Relaxed surfaces of OTl2 (P-3m1)

Miller indices refer to the conventional cell with roughly a = 3.5 Å, c = 6.2 Å. A slab's termination, or an adsorbate's site, needn't be the most stable one. Unless it was free, the lattice is the bulk crystal's, which may come from another functional.

A (0001) slab (2 O and 4 Tl atoms), relaxed in r2SCAN+rVV10:
6
Lattice="3.5068 0 0 -1.7534 3.037 0 0 0 23.8302" pbc="T T F"
Tl 1.753 1.012 7.197
O 0 0 8.713
Tl 0 2.025 10.221
Tl 1.753 1.012 13.61
O 0 0 15.118
Tl 0 2.025 16.633

A (01-13) slab (9 O and 18 Tl atoms), relaxed in r2SCAN+rVV10:
27
Lattice="3.5068 0 0 -1.7534 11.1425 0 0 0 29.6869" pbc="T T F"
Tl 1.753 1.4 7.35
O 1.753 10.973 8.299
Tl 0 9.279 8.357
Tl 0 4.097 8.917
O 1.753 2.477 9.665
Tl 0 0.788 10.476
Tl 1.753 6.657 10.629
O 0 5.013 11.295
Tl 1.753 3.308 12.006
Tl 0 9.147 12.42
O 1.753 7.473 13.025
Tl 0 5.766 13.697
Tl 0 0.502 14.229
O 0 9.933 14.843
Tl 1.753 8.222 15.458
Tl 1.753 2.957 15.99
O 0 1.251 16.662
Tl 0 10.72 17.267
Tl 0 5.416 17.681
O 1.753 3.711 18.392
Tl 0 2.067 19.058
Tl 1.753 7.936 19.211
O 0 6.247 20.022
Tl 1.753 4.627 20.77
Tl 0 10.588 21.33
O 1.753 8.893 21.388
Tl 0 7.324 22.337

A (01-12) slab (7 O and 14 Tl atoms), relaxed in r2SCAN+rVV10:
21
Lattice="3.5068 0 0 0 8.8339 0 0 0 28.2347" pbc="T T F"
Tl 1.753 1.435 7.288
Tl 1.753 6.872 7.714
O 0 8.553 7.931
Tl 0 3.772 9.356
O 1.753 2.059 9.757
Tl 0 0.247 10.251
Tl 1.753 5.959 11.563
O 0 4.229 11.841
Tl 1.753 2.42 12.234
Tl 0 8.047 13.846
O 1.753 6.264 14.117
Tl 0 4.482 14.389
Tl 1.753 1.275 16.001
O 0 8.3 16.394
Tl 1.753 6.57 16.672
Tl 0 3.448 17.984
O 1.753 1.636 18.478
Tl 0 8.757 18.879
O 0 3.976 20.303
Tl 1.753 5.657 20.52
Tl 1.753 2.26 20.947

A (10-13) slab (9 O and 18 Tl atoms), relaxed in r2SCAN+rVV10:
27
Lattice="3.5068 0 0 1.7534 11.1425 0 0 0 32.018" pbc="T T F"
Tl 3.51 2.037 7.761
Tl 3.508 9.916 8.948
O 1.757 1.201 9.19
Tl 1.756 7.338 10.64
O 1.752 9.822 10.791
Tl 3.511 1.255 11.017
Tl 3.507 4.842 12.393
O 3.508 7.345 12.484
Tl 3.508 9.849 12.581
Tl 1.753 2.37 14.202
O 1.753 4.876 14.206
Tl 1.755 7.394 14.298
O 3.507 2.419 16.009
Tl 3.508 4.945 16.047
Tl 1.753 11.035 15.971
Tl 3.506 8.585 17.72
Tl 1.753 2.467 17.816
O 3.507 11.104 17.812
Tl 1.752 6.131 19.437
O 1.752 8.635 19.534
Tl 1.753 11.138 19.625
Tl 3.503 3.582 21.001
O 3.508 6.158 21.227
Tl 3.505 8.642 21.378
O 1.75 3.636 22.828
Tl 1.752 6.064 23.07
Tl 3.504 2.8 24.257
